Relaxed structures: Im-3m Na(110) on Pm-3m FeCo(110)

2 cells of Na(110) on 2 of FeCo(110), with [001] along [1-10]; the film is strained by −4.4% and −4.4% in the plane and +3.4% along its normal. The learned potential PET-MAD placed the film on the substrate, for up to three pairs of terminations. DFT then relaxed up to 6 Å on each side of the interface, with the rest of the substrate held and the rest of the film rigid, and the same atoms of each slab alone.

The interface (Co12Fe12Na8), relaxed in r2SCAN+rVV10:
32
Lattice="0 3.9993 0 -5.6559 0 0 0 0 35.84" pbc="T T F"
Co -4.242 0 7.067
Co -1.414 0 7.067
Fe -2.828 2 7.067
Fe 0 2 7.067
Fe -2.828 0 9.067
Fe 0 0 9.067
Co -4.242 2 9.067
Co -1.414 2 9.067
Co -4.242 0 11.066
Co -1.414 0 11.066
Fe -2.828 2 11.066
Fe 0 2 11.066
Co -4.242 1.999 13.054
Co -1.414 1.999 13.054
Fe -2.828 3.999 13.055
Fe 0 3.998 13.055
Co -4.242 0.003 15.049
Co -1.414 0.003 15.049
Fe -2.828 2.004 15.066
Fe 0 2.001 15.066
Co -4.241 2.001 16.975
Co -1.414 2.001 16.975
Fe -2.828 0.024 17.056
Fe 0 3.977 17.058
Na -5.642 1.217 19.642
Na -2.812 2.806 19.644
Na -2.796 0.983 22.788
Na -5.622 3.039 22.785
Na -0.015 1.015 25.841
Na -2.843 3.015 25.841
Na -2.836 1.016 28.816
Na -0.008 3.016 28.816

The strained slab of Im-3m Na(110) alone (Na8), relaxed in r2SCAN+rVV10:
8
Lattice="0 3.9993 0 -5.6559 0 0 0 0 22.4" pbc="T T F"
Na -0.014 1.018 6.627
Na -2.842 3.017 6.627
Na -2.848 1.017 9.681
Na -0.019 3.017 9.681
Na -0.018 1.014 12.702
Na -2.846 3.013 12.702
Na -2.839 1.015 15.677
Na -0.011 3.014 15.677
